Relaxed structures from a DFT study of the asymmetric 48.6° grain boundary (2 -5 0)/(-14 -1 8) (Σ87) in fluorite CoSi2

They can include metastable forms and reference structures, such as a clean host or a free molecule. Learned potentials proposed many of the starting structures, and made any amorphous part.

A form of the boundary (195 Co and 390 Si atoms), relaxed in r2SCAN:
585
Lattice="15.9466 0 0.0104 7.9733 14.3125 0.005 -1.0085 0.2468 32.4578" pbc="T T T"
Co 0 0 0
Co 10.642 0.035 0.11
Si 3.969 4.231 0.243
Si 14.601 4.183 0.223
Si 17.259 4.201 0.198
Si 6.65 4.226 0.283
Si 9.312 4.226 0.299
Si 11.952 4.205 0.292
Co 5.332 8.377 0.503
Co 10.635 8.38 0.502
Co 15.946 8.38 0.484
Si 14.6 12.549 0.648
Si 17.31 12.523 0.689
Si 9.314 12.572 0.726
Si 11.964 12.559 0.695
Si 19.948 12.602 0.822
Si 22.599 12.613 0.844
Co 2.614 2.437 0.89
Co 13.27 2.469 1.046
Co 7.986 2.51 1.059
Si 11.941 6.631 1.238
Si 3.976 6.679 1.244
Si 14.616 6.657 1.209
Si 17.286 6.674 1.241
Si 6.676 6.683 1.268
Si 9.302 6.654 1.276
Co 13.299 10.829 1.448
Co 18.619 10.815 1.436
Co 7.972 10.852 1.532
Si 3.954 0.705 1.588
Si 6.682 0.698 1.575
Si 1.321 0.725 1.724
Si 14.618 0.743 1.744
Si 9.322 0.79 1.816
Si 11.927 0.778 1.86
Co 15.93 4.933 1.941
Co 5.333 4.982 2.021
Co 10.622 4.91 2.068
Si 9.312 9.118 2.235
Si 11.981 9.104 2.189
Si 14.63 9.102 2.223
Si 17.279 9.116 2.215
Si 19.949 9.12 2.24
Si 6.639 9.119 2.278
Co 15.971 13.28 2.335
Si 4.004 3.199 2.527
Co 10.661 13.295 2.475
Si 17.24 3.186 2.614
Co 21.237 13.375 2.59
Si 14.616 3.216 2.745
Si 9.273 3.212 2.844
Si 11.965 3.192 2.821
Si 6.662 3.259 2.761
Co 13.276 7.365 2.935
Co 18.62 7.422 3.033
Co 7.994 7.374 3.051
Si 14.68 11.535 3.113
Si 17.288 11.551 3.148
Co 5.325 1.462 3.231
Si 6.627 11.599 3.25
Si 9.294 11.613 3.222
Si 12.052 11.602 3.202
Si 19.924 11.569 3.192
Co 15.921 1.474 3.513
Co 10.598 1.498 3.694
Si 14.606 5.639 3.685
Si 17.228 5.71 3.655
Si 4.063 5.766 3.749
Si 9.322 5.627 3.81
Si 11.99 5.633 3.77
Si 6.649 5.667 3.785
Co 10.705 9.882 3.93
Si 14.529 14.039 3.855
Co 15.971 9.851 3.997
Co 21.207 9.854 4.033
Si 12.037 14.029 4.111
Si 17.236 13.968 4.116
Co 2.697 4.004 4.218
Si 9.377 14.122 4.156
Si 22.517 14.144 4.288
Si 19.934 14.09 4.355
Co 13.339 3.916 4.552
Si 14.649 8.073 4.616
Co 7.923 3.886 4.658
Si 11.974 8.083 4.662
Si 17.308 8.134 4.747
Si 6.633 8.161 4.726
Si 9.367 8.181 4.684
Si 3.951 2.21 4.784
Si 19.89 8.134 4.856
Co 18.595 12.276 4.879
Si 1.41 2.254 5.048
Co 13.551 12.327 5.001
Co 7.922 12.451 4.996
Si 6.48 2.114 5.124
Si 9.006 1.883 5.284
Si 14.705 2.237 5.32
Si 11.959 2.221 5.384
Co 15.91 6.347 5.437
Si 12.176 10.504 5.541
Co 10.741 6.34 5.613
Co 5.347 6.377 5.647
Si 9.292 10.676 5.555
Si 6.558 10.699 5.69
Co 15.572 14.334 5.72
Si 14.739 10.456 5.843
Si 17.316 10.516 5.769
Co 2.905 0.625 5.891
Si 19.895 10.556 5.868
Si 4.089 4.406 5.956
Si 17.385 4.697 5.968
Si 12.016 4.52 6.327
Si 14.68 4.655 6.339
Si 6.815 4.848 6.336
Si 9.261 4.797 6.35
Co 13.176 0.595 6.422
Co 13.388 8.588 6.45
Co 7.949 9.039 6.386
Si 17.066 12.873 6.415
Si 9.455 13.225 6.426
Si 12.05 13.062 6.5
Si 22.491 13.075 6.647
Co 18.55 8.831 6.676
Si 19.758 12.975 6.651
Co 4.755 2.32 6.865
Si 9.221 7.197 6.944
Co 16.309 2.954 7.021
Si 17.007 7.292 7.076
Co 10.728 11.365 7.106
Si 14.534 12.751 7.058
Si 6.646 7.335 7.258
Si 6.807 1.137 7.382
Si 4.183 7.268 7.364
Si 15.353 0.982 7.479
Si 2.534 2.544 7.46
Si 9.402 2.694 7.475
Si 12.299 6.788 7.474
Co 21.233 11.503 7.576
Co 16.143 11.135 7.71
Co 11.641 2.592 7.802
Si 11.853 9.55 7.755
Si 2.938 5.263 7.893
Co 1.535 0.619 8.004
Co 5.254 4.708 8.027
Si 14.891 9.078 8.017
Si 6.593 9.693 8.024
Co 14.951 6.729 8.051
Co 13.21 4.712 8.24
Si 9.069 10.36 8.195
Si 3.92 0.589 8.327
Si 11.816 0.431 8.453
Si 18.017 12.703 8.504
Co 18.668 10.588 8.649
Si 13.666 2.27 8.653
Si 15.421 4.279 8.725
Co 8.424 8.261 8.71
Si 10.214 12.883 8.67
Si 7.466 4.332 8.824
Co 12.506 12.668 8.753
Co 21.976 14.175 8.836
Si 5.644 2.594 8.879
Co 7.881 2.109 9.093
Si 16.983 6.208 9.141
Si 18.962 8.417 9.057
Co 17.635 3.986 9.239
Si 9.259 6.142 9.169
Co 5.548 8.043 9.321
Si 10.755 8.181 9.282
Si 14.735 12.246 9.436
Si 20.682 10.235 9.459
Si 6.61 12.087 9.503
Co 11.454 6.073 9.56
Si 12.935 10.501 9.555
Si 10.165 1.922 9.713
Si 8.235 14.086 9.691
Si 16.344 14.316 9.762
Si 2.126 1.816 9.91
Si 11.808 3.825 9.888
Co 15.105 10.083 9.945
Si 3.868 3.903 9.987
Co 8.807 11.826 10.043
Si 5.688 5.804 10.096
Si 13.715 5.923 10.094
Si 15.426 7.85 10.244
Co 18.525 14.016 10.19
Co 4.35 1.676 10.435
Co 14.093 3.582 10.43
Si 17.294 9.845 10.386
Si 7.444 7.646 10.565
Si 9.212 9.65 10.609
Si 19.007 11.765 10.648
Co 17.714 7.54 10.748
Si 11.076 11.757 10.69
Co 7.877 5.447 10.765
Si 20.751 13.676 10.778
Si 12.804 13.76 10.797
Si 14.491 1.324 10.896
Si 6.573 1.394 10.986
Si 8.351 3.259 11.136
Si 16.297 3.304 11.092
Co 11.474 9.521 11.054
Si 10.154 5.295 11.342
Si 18.076 5.286 11.27
Si 3.975 7.321 11.348
Co 21.23 11.45 11.253
Co 15.022 13.493 11.353
Co 0.737 1.055 11.515
Si 11.918 7.282 11.461
Co 10.57 3.07 11.648
Si 5.723 9.227 11.602
Si 13.727 9.289 11.632
Co 4.342 5.112 11.821
Si 7.482 11.185 11.854
Si 15.47 11.272 11.851
Co 14.154 7.051 11.975
Si 9.233 13.163 11.966
Si 17.24 13.235 11.979
Si 2.999 0.866 12.128
Si 11.024 0.868 12.111
Si 12.792 2.856 12.222
Si 4.794 2.883 12.333
Co 7.898 8.955 12.299
Co 17.696 11.01 12.34
Si 14.543 4.807 12.374
Si 6.542 4.803 12.491
Co 11.466 12.976 12.523
Co 13.233 0.616 12.642
Si 16.369 6.816 12.556
Si 8.372 6.718 12.684
Si 18.1 8.766 12.698
Si 10.153 8.765 12.834
Co 7.012 2.588 12.867
Co 16.759 4.564 12.951
Si 11.906 10.745 12.983
Si 19.88 10.738 12.967
Si 13.684 12.728 13.094
Si 21.662 12.712 13.116
Co 10.591 6.544 13.197
Si 7.478 0.375 13.285
Si 15.427 0.353 13.298
Co 4.376 8.508 13.277
Si 1.246 2.338 13.397
Si 9.246 2.35 13.419
Co 14.121 10.502 13.537
Si 3.031 4.345 13.588
Si 11.028 4.304 13.572
Si 12.82 6.301 13.731
Co 7.931 12.456 13.699
Co 9.698 0.141 13.847
Si 4.802 6.293 13.759
Si 14.574 8.275 13.902
Co 3.458 2.118 14.005
Si 6.56 8.247 14.002
Co 13.244 4.065 14.126
Si 8.361 10.235 14.146
Si 16.355 10.253 14.072
Si 10.147 12.222 14.274
Si 18.123 12.231 14.26
Co 7.011 6.03 14.376
Si 11.904 14.201 14.424
Si 19.887 14.19 14.401
Co 16.796 8.028 14.454
Si 5.682 1.85 14.597
Si 13.673 1.846 14.55
Si 15.453 3.823 14.706
Co 10.58 10.005 14.709
Si 7.47 3.816 14.765
Co 20.333 11.972 14.839
Si 9.25 5.794 14.935
Si 17.227 5.806 14.856
Si 19.006 7.778 15.049
Co 14.125 13.943 14.995
Co 15.889 1.609 15.149
Si 11.026 7.773 15.095
Si 20.764 9.737 15.225
Co 9.697 3.578 15.302
Si 12.797 9.75 15.259
Si 6.595 11.71 15.424
Si 14.569 11.729 15.423
Co 3.485 5.56 15.502
Co 13.251 7.526 15.634
Si 8.364 13.699 15.586
Si 16.343 13.701 15.569
Si 2.151 1.355 15.734
Si 10.141 1.362 15.739
Si 3.926 3.337 15.9
Si 11.914 3.323 15.861
Co 7.021 9.495 15.873
Si 13.686 5.303 16.021
Co 16.793 11.484 15.97
Si 5.691 5.299 16.107
Si 15.47 7.288 16.193
Co 10.577 13.457 16.164
Co 12.356 1.102 16.295
Si 7.462 7.271 16.265
Si 9.246 9.256 16.438
Si 17.241 9.259 16.351
Co 6.139 3.075 16.488
Co 15.912 5.063 16.585
Si 11.019 11.236 16.598
Si 19.006 11.222 16.559
Si 12.792 13.197 16.719
Si 20.781 13.204 16.724
Co 9.682 7.033 16.824
Si 6.589 0.858 16.889
Si 14.569 0.86 16.873
Si 8.364 2.83 17.035
Si 16.338 2.848 17.035
Co 19.447 8.999 16.957
Si 2.168 4.821 17.233
Si 10.136 4.809 17.2
Co 13.236 10.981 17.156
Co 7.044 12.95 17.31
Si 3.926 6.78 17.41
Si 11.906 6.786 17.363
Co 8.807 0.616 17.463
Si 13.683 8.765 17.524
Co 2.6 2.587 17.619
Si 5.705 8.753 17.603
Co 12.353 4.554 17.749
Si 15.462 10.743 17.693
Si 7.479 10.736 17.752
Si 9.26 12.713 17.908
Si 17.251 12.709 17.862
Si 11.029 0.358 18.034
Co 6.136 6.531 18.004
Si 3.045 0.369 18.057
Co 15.922 8.529 18.082
Si 4.809 2.328 18.198
Si 12.785 2.337 18.185
Si 14.572 4.323 18.312
Co 9.688 10.494 18.332
Si 6.578 4.306 18.387
Si 16.373 6.312 18.457
Co 19.475 12.441 18.453
Si 8.359 6.284 18.556
Co 13.235 14.417 18.611
Si 10.112 8.258 18.728
Si 18.131 8.266 18.699
Co 15.002 2.102 18.76
Co 8.812 4.057 18.922
Si 19.902 10.214 18.871
Si 11.904 10.255 18.886
Si 13.686 12.209 19.039
Si 21.686 12.221 19.061
Co 18.557 6.051 19.182
Si 7.506 14.206 19.16
Si 15.455 14.184 19.174
Si 1.271 1.847 19.342
Co 12.341 8.015 19.262
Si 9.248 1.831 19.364
Si 3.052 3.82 19.492
Si 11.027 3.814 19.476
Co 6.174 9.995 19.508
Si 12.779 5.794 19.625
Co 15.921 11.971 19.591
Si 4.832 5.792 19.76
Si 14.56 7.841 19.774
Co 9.699 13.943 19.816
Co 11.467 1.582 19.936
Si 6.563 7.743 19.903
Si 16.39 9.756 19.968
Co 5.236 3.549 20.119
Si 8.389 9.752 20.084
Si 18.138 11.676 20.126
Co 15.035 5.604 20.159
Si 10.14 11.703 20.237
Si 11.908 13.691 20.348
Si 19.933 13.692 20.33
Si 5.692 1.323 20.48
Si 13.699 1.396 20.493
Co 8.778 7.508 20.483
Si 7.462 3.287 20.607
Si 15.451 3.374 20.604
Co 18.591 9.447 20.637
Si 9.206 5.27 20.827
Co 12.362 11.489 20.81
Si 17.21 5.332 20.856
Co 22.196 13.504 20.944
Si 11.014 7.277 20.997
Co 7.91 1.066 21.105
Si 18.957 7.238 21.11
Si 12.779 9.263 21.116
Co 1.703 3.109 21.205
Si 4.857 9.273 21.189
Si 14.581 11.3 21.322
Co 11.458 5.038 21.405
Si 6.636 11.254 21.367
Si 16.359 13.165 21.473
Si 8.442 13.235 21.563
Si 10.128 0.799 21.662
Si 2.181 0.883 21.681
Co 5.219 7.019 21.711
Co 15.055 9.112 21.694
Si 3.925 2.794 21.81
Si 11.856 2.802 21.769
Si 13.72 4.908 21.85
Si 15.489 6.912 21.893
Co 8.839 10.977 22.029
Co 18.583 12.883 22.024
Si 5.638 4.714 22.073
Si 7.506 6.709 22.214
Co 4.407 0.543 22.269
Co 14.125 2.733 22.415
Si 9.218 8.635 22.365
Si 17.245 8.755 22.363
Co 7.827 4.476 22.514
Si 19.064 10.655 22.471
Si 20.806 12.743 22.548
Si 11.125 10.734 22.57
Si 6.589 0.243 22.697
Si 12.768 12.637 22.746
Si 14.697 0.473 22.768
Si 9.998 4.058 22.904
Co 11.479 8.485 22.898
Si 8.197 2.312 23.022
Si 16.323 2.471 22.955
Si 2.25 4.324 22.999
Co 17.384 6.516 23.137
Si 12.178 6.378 23.176
Co 5.298 10.573 23.22
Si 5.95 8.351 23.318
Si 13.674 8.417 23.289
Si 3.971 6.142 23.401
Co 15.052 12.45 23.366
Co 0.956 0.383 23.622
Si 15.467 10.227 23.634
Si 17.289 11.965 23.579
Co 10.427 1.89 23.706
Co 14.508 6.298 23.749
Si 7.512 10.28 23.734
Si 12.718 1.676 23.789
Co 4.264 3.971 23.809
Si 9.267 12.289 23.805
Si 4.915 1.856 23.955
Si 11.116 14.128 24.006
Si 19.013 13.97 24.131
Co 9.723 9.847 24.218
Si 13.863 4.199 24.264
Si 16.339 4.865 24.434
Si 8.041 5.481 24.441
Co 7.982 7.83 24.407
Co 17.679 9.851 24.431
Co 21.397 13.94 24.455
Si 19.994 9.296 24.566
Co 6.789 3.424 24.748
Si 11.08 5.009 24.703
Co 11.291 11.967 24.656
Co 1.7 3.056 24.883
Si 10.633 7.771 24.985
Si 13.531 11.865 24.983
Si 20.399 12.015 24.998
Si 7.579 13.577 24.98
Si 18.75 7.291 25.094
Si 16.126 13.422 25.076
Si 16.287 7.224 25.201
Si 8.399 1.808 25.4
Co 12.204 3.194 25.352
Si 5.926 7.267 25.383
Co 6.623 11.604 25.437
Si 13.711 7.362 25.514
Co 18.178 12.239 25.594
Si 0.441 1.483 25.811
Si 3.174 1.584 25.807
Co 4.383 5.728 25.782
Si 13.478 1.334 26.033
Si 10.882 1.497 25.958
Si 5.867 1.686 26.043
Co 9.544 5.97 26.009
Co 9.757 13.964 26.037
Co 14.983 5.52 26.073
Si 16.118 9.711 26.122
Si 13.672 9.762 26.109
Si 8.253 9.904 26.12
Si 10.917 10.039 26.132
Si 5.547 9.861 26.49
Si 18.844 10.153 26.503
Si 3.037 4.003 26.59
Si 8.193 4.103 26.615
Co 20.027 13.934 26.568
Co 7.36 0.225 26.739
Si 5.617 4.043 26.69
Si 16.375 3.86 26.769
Co 12.191 8.219 26.845
Co 17.586 8.182 26.812
Si 13.64 3.882 26.904
Si 10.757 4.054 26.918
Co 7.022 8.211 27.022
Si 8.227 12.322 27.139
Si 10.973 12.338 27.074
Si 13.926 12.676 27.174
Si 16.452 12.445 27.334
Si 21.522 12.305 27.41
Co 15.011 2.108 27.462
Co 9.382 2.232 27.458
Co 4.337 2.283 27.58
Si 3.043 6.425 27.602
Si 5.624 6.425 27.712
Si 16.299 6.398 27.733
Si 18.981 12.348 27.675
Si 13.565 6.377 27.775
Si 8.284 6.486 27.842
Si 10.959 6.476 27.796
Co 15.009 10.673 27.801
Co 9.593 10.643 27.906
Si 2.999 0.469 28.103
Si 0.416 0.415 28.17
Co 20.235 10.554 28.241
Si 13.555 0.437 28.302
Si 10.895 0.53 28.348
Si 5.696 0.591 28.343
Co 1.725 4.704 28.426
Co 6.961 4.708 28.461
Co 12.228 4.677 28.529
Si 8.403 0.519 28.604
Si 13.611 8.932 28.649
Si 18.869 8.793 28.709
Si 10.943 8.926 28.688
Si 16.283 8.891 28.674
Si 5.704 8.849 28.803
Si 8.326 8.92 28.774
Co 12.335 13.06 28.765
Co 7.012 13.085 28.946
Si 13.639 2.945 29.236
Si 16.306 2.96 29.209
Co 17.607 13.097 29.228
Si 3.008 2.99 29.267
Si 5.644 3.008 29.311
Si 8.253 3.024 29.346
Si 10.88 2.957 29.257
Co 4.312 7.137 29.425
Co 14.939 7.185 29.408
Co 9.656 7.194 29.524
Si 13.659 11.347 29.614
Si 10.967 11.366 29.638
Si 8.317 11.343 29.713
Si 16.271 11.3 29.697
Si 5.693 11.372 29.844
Co 1.695 1.184 29.869
Si 18.928 11.36 29.932
Co 12.272 1.264 29.983
Co 6.961 1.279 30.124
Si 2.984 5.439 30.219
Si 5.654 5.443 30.244
Si 13.62 5.441 30.224
Si 16.294 5.44 30.18
Si 8.302 5.457 30.236
Si 10.952 5.455 30.27
Co 12.31 9.649 30.39
Co 17.599 9.577 30.438
Co 7.002 9.626 30.517
Si 11.005 13.781 30.598
Si 13.61 13.769 30.642
Si 8.315 13.815 30.714
Si 21.611 13.834 30.735
Co 14.96 3.707 30.927
Si 16.25 13.861 30.883
Si 18.979 13.854 30.871
Co 4.313 3.744 31.022
Co 9.634 3.73 31.01
Si 5.646 7.885 31.217
Si 8.316 7.902 31.25
Si 10.991 7.927 31.221
Si 13.63 7.905 31.183
Si 16.257 7.876 31.19
Si 18.956 7.88 31.215
Co 14.946 12.048 31.399
Co 9.663 12.09 31.413
Si 0.333 1.945 31.614
Si 2.984 1.957 31.637
Co 20.319 12.122 31.568
Si 13.619 1.987 31.733
Si 5.622 2.036 31.769
Si 8.332 2.01 31.81
Si 10.968 2 31.763
Co 6.987 6.179 31.975
Co 12.297 6.179 31.957
Co 17.6 6.181 31.956
Si 13.621 10.333 32.16
Si 16.283 10.333 32.176
Si 18.964 10.328 32.215
Si 8.332 10.376 32.235
Si 10.981 10.353 32.167
Si 5.674 10.358 32.26
Co 12.291 14.524 32.348
